Relaxed structures: Y4SnTe4

Films of Y4SnTe4 with (010) faces were cut to different thicknesses. Each has the bulk's composition, and bare surfaces. Indices refer to the conventional cell of the ordered crystal (C2/m). The in-plane lattice was held at the bulk's, and all atoms relaxed.

The (010) surface of Y4SnTe4 (C2/m), 4.3 Å film, relaxed in r2SCAN:
18
Lattice="13.1222 0.0061 0 -2.8213 10.3882 0 0 0 15.1376" pbc="T T F"
Te 3.09 1.186 5.966
Te 7.211 9.208 5.966
Sn 5.15 5.197 6.238
Te 10.865 3.338 6.482
Te -0.564 7.056 6.482
Y 7.995 4.284 7.101
Y 2.306 6.11 7.101
Y 0.585 2.329 7.221
Y 9.716 8.065 7.221
Y 4.565 2.868 7.917
Y 5.736 7.527 7.917
Y 10.278 0.919 8.037
Y 0.023 9.475 8.037
Te 7.408 1.865 8.656
Te 2.893 8.53 8.656
Sn 0 0 8.9
Te 2.06 4.011 9.172
Te 8.241 6.384 9.172

The (010) surface of Y4SnTe4 (C2/m), 4.3 Å film, relaxed in PBEsol:
18
Lattice="12.8897 0 0 -2.7761 10.2185 0 0 0 15.1376" pbc="T T F"
Te 3.04 1.181 5.939
Te 7.074 9.038 5.939
Sn 5.057 5.109 6.279
Te 10.661 3.311 6.485
Te -0.548 6.908 6.485
Y 7.858 4.223 7.127
Y 2.255 5.995 7.127
Y 0.576 2.326 7.196
Y 9.538 7.892 7.196
Y 4.481 2.783 7.941
Y 5.633 7.435 7.941
Y 10.088 0.886 8.01
Y 0.025 9.333 8.01
Te 7.285 1.798 8.652
Te 2.828 8.42 8.652
Sn 0 0 8.859
Te 2.017 3.929 9.198
Te 8.097 6.29 9.198

The (010) surface of Y4SnTe4 (C2/m), 6.4 Å film, relaxed in r2SCAN:
27
Lattice="13.1222 0.0061 0 -2.8213 10.3882 0 0 0 17.2751" pbc="T T F"
Te 10.656 2.775 6.202
Sn 5.15 5.197 6.238
Te -0.355 7.619 6.202
Te 3.268 1.424 6.4
Te 7.033 8.97 6.4
Y 7.875 3.922 6.644
Y 2.426 6.472 6.644
Y 0.437 2.223 6.75
Y 9.864 8.171 6.75
Sn 0 0 8.638
Y 10.12 0.746 8.638
Te 7.157 1.86 8.638
Y 4.248 3.292 8.638
Te 1.233 4.485 8.638
Te 9.068 5.909 8.638
Y 6.053 7.103 8.638
Te 3.144 8.534 8.638
Y 0.181 9.648 8.638
Y 0.437 2.223 10.525
Y 9.864 8.171 10.525
Y 7.875 3.922 10.631
Y 2.426 6.472 10.631
Te 3.268 1.424 10.875
Te 7.033 8.97 10.875
Sn 5.15 5.197 11.037
Te 10.656 2.775 11.073
Te -0.355 7.619 11.073

The (010) surface of Y4SnTe4 (C2/m), 6.4 Å film, relaxed in PBEsol:
27
Lattice="12.8897 0 0 -2.7761 10.2185 0 0 0 17.2751" pbc="T T F"
Te 10.466 2.68 6.23
Sn 5.057 5.109 6.235
Te -0.353 7.538 6.23
Te 3.273 1.432 6.406
Te 6.841 8.786 6.406
Y 7.755 3.83 6.686
Y 2.359 6.389 6.686
Y 0.458 2.199 6.768
Y 9.656 8.02 6.768
Sn 0 0 8.638
Y 9.92 0.713 8.638
Te 6.999 1.779 8.638
Y 4.159 3.258 8.638
Te 1.163 4.439 8.638
Te 8.951 5.779 8.638
Y 5.955 6.961 8.638
Te 3.115 8.44 8.638
Y 0.194 9.505 8.638
Y 0.458 2.199 10.507
Y 9.656 8.02 10.507
Y 7.755 3.83 10.589
Y 2.359 6.389 10.589
Te 3.273 1.432 10.869
Te 6.841 8.786 10.869
Te 10.466 2.68 11.045
Sn 5.057 5.109 11.04
Te -0.353 7.538 11.045

The (010) surface of Y4SnTe4 (C2/m), 8.6 Å film, relaxed in r2SCAN:
36
Lattice="13.1222 0.0061 0 -2.8213 10.3882 0 0 0 19.4127" pbc="T T F"
Te 10.77 3.066 6.182
Te -0.47 7.329 6.182
Te 3.211 1.188 6.259
Sn 5.15 5.197 6.251
Te 7.09 9.206 6.259
Y 7.963 4.143 6.734
Y 2.338 6.252 6.734
Y 0.472 2.115 6.876
Y 9.829 8.279 6.876
Y 4.394 3.111 8.32
Y 5.907 7.283 8.32
Y 10.203 1.005 8.369
Y 0.098 9.39 8.369
Te 7.319 2.085 8.705
Te 2.982 8.309 8.705
Sn 0 0 8.848
Te 1.423 4.198 8.76
Te 8.878 6.196 8.76
Sn 5.15 5.197 10.565
Te 3.728 0.999 10.652
Te 10.954 3.118 10.708
Te -0.653 7.276 10.708
Te 6.573 9.396 10.652
Y 8.07 4.199 11.044
Y 2.231 6.196 11.044
Y 0.757 2.086 11.093
Y 9.544 8.308 11.093
Y 4.678 3.082 12.537
Y 5.622 7.312 12.537
Y 10.309 1.061 12.679
Y -0.008 9.334 12.679
Sn 0 0 13.162
Te 7.502 2.137 13.231
Te 1.94 4.009 13.153
Te 8.361 6.385 13.153
Te 2.799 8.257 13.231

The (010) surface of Y4SnTe4 (C2/m), 8.6 Å film, relaxed in PBEsol:
36
Lattice="12.8897 0 0 -2.7761 10.2185 0 0 0 19.4127" pbc="T T F"
Te 10.589 3.049 6.25
Te -0.475 7.169 6.25
Te 3.159 1.126 6.274
Sn 5.057 5.109 6.308
Te 6.954 9.092 6.274
Y 7.837 4.069 6.802
Y 2.276 6.15 6.802
Y 0.466 2.058 6.912
Y 9.648 8.16 6.912
Y 4.287 3.024 8.333
Y 5.827 7.195 8.333
Y 10.019 0.997 8.409
Y 0.094 9.221 8.409
Te 7.166 2.008 8.734
Te 2.948 8.211 8.734
Te 1.358 4.127 8.791
Te 8.756 6.091 8.791
Sn 0 0 8.921
Sn 5.057 5.109 10.491
Te 3.699 0.982 10.621
Te 6.415 9.236 10.621
Te 10.781 3.101 10.678
Te -0.667 7.117 10.678
Y 7.927 4.112 11.003
Y 2.186 6.107 11.003
Y 0.77 2.086 11.08
Y 9.344 8.133 11.08
Y 4.591 3.051 12.501
Y 5.523 7.167 12.501
Y 10.109 1.041 12.61
Y 0.005 9.178 12.61
Sn 0 0 13.105
Te 1.898 3.983 13.138
Te 8.216 6.236 13.138
Te 7.358 2.06 13.163
Te 2.756 8.158 13.163
